Relaxed structures from a DFT study of N on O's site next to N on O's site in InGaZnO4 (P2/m); Ga and Zn ordered in rows, on the O site with 2 Ga and 2 Zn at a mean 1.99 Å and the O site with 1 Ga and 3 In at a mean 2.15 Å

They can include metastable forms, forms that only their symmetry keeps from distorting, and reference structures, such as a clean host or a free molecule. Many lattices were held, and may come from another functional. Learned potentials proposed many of the starting structures, and made any amorphous part.

A supercell with the defect (24 Ga, 24 In, 2 N, 94 O and 24 Zn atoms, charge +3, net moment 1 μB), relaxed in HSE06:
168
Lattice="-6.6269 -7.6318 8.5523 -6.6422 7.5823 -8.6074 -3.3892 -9.5682 -8.6349" pbc="T T T"
O -9.95 -1.822 -15.112
O -13.404 -5.838 -12.788
O -6.725 -5.78 -12.82
O -8.387 -2.872 -12.813
O -10.011 -5.777 -12.707
O -11.613 -2.878 -12.704
O -9.992 -0.082 -12.656
O -8.312 2.777 -12.559
In -11.67 -4.829 -11.727
In -8.365 -4.821 -11.719
In -10.005 -1.997 -11.552
In -6.687 -1.969 -11.62
In -8.314 0.897 -11.493
O -11.737 -6.767 -10.753
O -6.725 -3.9 -10.674
O -8.39 -6.72 -10.565
O -10.015 -3.908 -10.553
O -8.35 -1.048 -10.6
Zn -11.594 -6.705 -8.776
Zn -5.191 -6.648 -8.823
Zn -13.246 -3.821 -8.793
Ga -13.332 -9.591 -8.662
Zn -6.684 -3.862 -8.689
Ga -8.387 -6.723 -8.626
Ga -10.019 -3.881 -8.595
Zn -8.331 -1.031 -8.614
Ga -5.013 -1.011 -8.572
Ga -8.349 4.674 -8.562
O -13.299 -7.68 -8.472
Ga -6.66 1.855 -8.533
O -6.77 -7.706 -8.439
O -8.4 -4.847 -8.399
O -4.937 -4.794 -8.351
O -10.069 -2.001 -8.433
O -9.965 -7.655 -8.325
O -11.622 -4.803 -8.341
O -6.608 -1.947 -8.281
O -8.286 0.932 -8.277
O -6.722 3.751 -8.347
Ga -14.662 -6.562 -8.126
O -13.379 -9.583 -6.51
O -6.735 -9.59 -6.51
O -8.378 -6.756 -6.463
O -4.835 -6.738 -6.52
O -10.049 -3.894 -6.459
O -3.359 -3.907 -6.483
O -9.979 -9.533 -6.386
O -6.568 -3.861 -6.351
O -11.679 -1.049 -6.442
O -8.258 -1 -6.365
O -5.032 -1.033 -6.437
O -6.687 1.839 -6.447
O -8.37 4.705 -6.388
O -15.049 -6.79 -6.349
O -11.604 -6.683 -6.337
O -13.244 -3.859 -6.32
O -9.904 1.881 -6.286
O -4.931 4.819 -6.328
Ga -14.978 -10.506 -6.191
Ga -8.357 -10.492 -6.217
Ga -9.987 -7.66 -6.159
Ga -4.958 -4.825 -6.173
Ga -6.631 -1.964 -6.156
Ga -8.277 0.889 -6.172
Zn -11.672 -10.539 -6.085
Zn -5.035 -10.497 -6.081
Zn -6.66 -7.662 -6.115
Ga -11.631 -4.811 -6.099
Zn -8.326 -4.81 -6.099
Zn -6.641 3.786 -6.054
Zn -9.974 -1.968 -6.026
Zn -3.344 -1.954 -6.037
Zn -4.99 0.907 -6.04
Zn -13.198 -7.743 -5.916
Ga -3.372 -7.669 -5.862
O -8.342 -10.402 -4.271
O -10.017 -7.661 -4.217
O -4.973 -4.862 -4.238
O -11.642 -4.819 -4.164
O -13.307 -1.978 -4.202
O -6.661 -1.959 -4.216
O -8.24 0.852 -4.236
O -9.964 -13.346 -4.083
O -11.644 -10.517 -4.097
O -6.609 -7.619 -4.136
O -8.322 -4.784 -4.114
O -3.351 -1.99 -4.052
O -4.998 0.911 -4.062
O -13.299 -7.657 -4.007
O -9.952 -1.936 -4.045
O -11.561 0.922 -4.047
In -8.352 -12.274 -3.303
In -8.342 -6.712 -3.166
In -6.661 -3.854 -3.169
In -9.844 1.788 -3.237
In -11.678 -12.447 -3.126
In -10.007 -9.542 -3.078
In -6.661 -9.517 -3.11
In -11.637 -1.007 -3.064
In -5.012 -1.006 -3.067
In -6.631 1.865 -3.069
In -11.63 -6.71 -3.022
In -5.017 -6.699 -3.029
In -13.284 -3.863 -3.044
In -9.972 -3.858 -3.045
In -3.366 -3.865 -3.01
In -8.294 -1.027 -3.043
In -1.735 -1.033 -3.025
In -3.397 1.864 -3.036
O -11.722 -14.413 -2.211
O -6.724 -11.477 -2.167
O -8.331 -8.592 -2.096
O -9.959 -5.78 -2.059
O -5.061 -2.942 -2.065
O -6.672 -0.053 -2.056
O -9.947 -11.495 -2.01
O -11.641 -8.635 -1.96
O -3.402 -5.761 -1.989
O -6.677 -5.741 -2.022
O -11.651 -2.903 -2.05
O -9.953 0.008 -1.96
O -5.037 -8.582 -1.911
O -13.277 -5.756 -1.915
O -8.276 -2.927 -1.936
O -1.702 -2.903 -1.886
O -3.376 -0.059 -1.903
N -9.015 -14.722 -1.698
N -9.454 -14.936 -0.628
Ga -6.676 -5.747 -0.169
Zn -13.294 -0.256 -0.222
Ga -9.962 -11.48 -0.073
Zn -8.314 -8.608 -0.105
Zn -9.967 -5.76 -0.075
Zn -11.617 -2.907 -0.068
Zn -5.018 -2.898 -0.098
Zn -6.653 -0.027 -0.076
Ga -5.029 -8.601 0.037
Zn -3.361 -5.74 -0.014
Ga -8.32 -2.906 0.001
Ga -3.358 -0.042 0.014
O -8.291 -12.406 0.112
O -10.021 -9.615 0.141
O -11.677 -6.764 0.167
O -8.365 -1.022 0.181
O -1.734 -1.018 0.228
O -6.618 -9.529 0.302
O -5.124 -6.692 0.279
O -6.707 -3.935 0.284
O -9.916 -3.819 0.295
O -4.958 -0.977 0.334
O -11.557 -0.926 0.254
O -8.198 -6.647 0.36
O -3.322 -3.799 0.366
O -8.265 -8.61 2.217
O -9.931 -5.709 2.205
O -8.346 -2.897 2.152
Ga -8.351 -6.729 2.405
Ga -9.952 -3.825 2.437
O -4.928 -2.819 2.362
Ga -6.644 -9.552 2.466
Zn -4.99 -6.693 2.517
Zn -6.647 -3.824 2.502
Ga -3.326 -3.81 2.463
O -6.75 -5.799 2.633
Zn -8.313 -12.298 2.692
O -8.531 -6.839 4.359
In -6.82 -5.837 5.036
O -6.724 -7.643 6.453
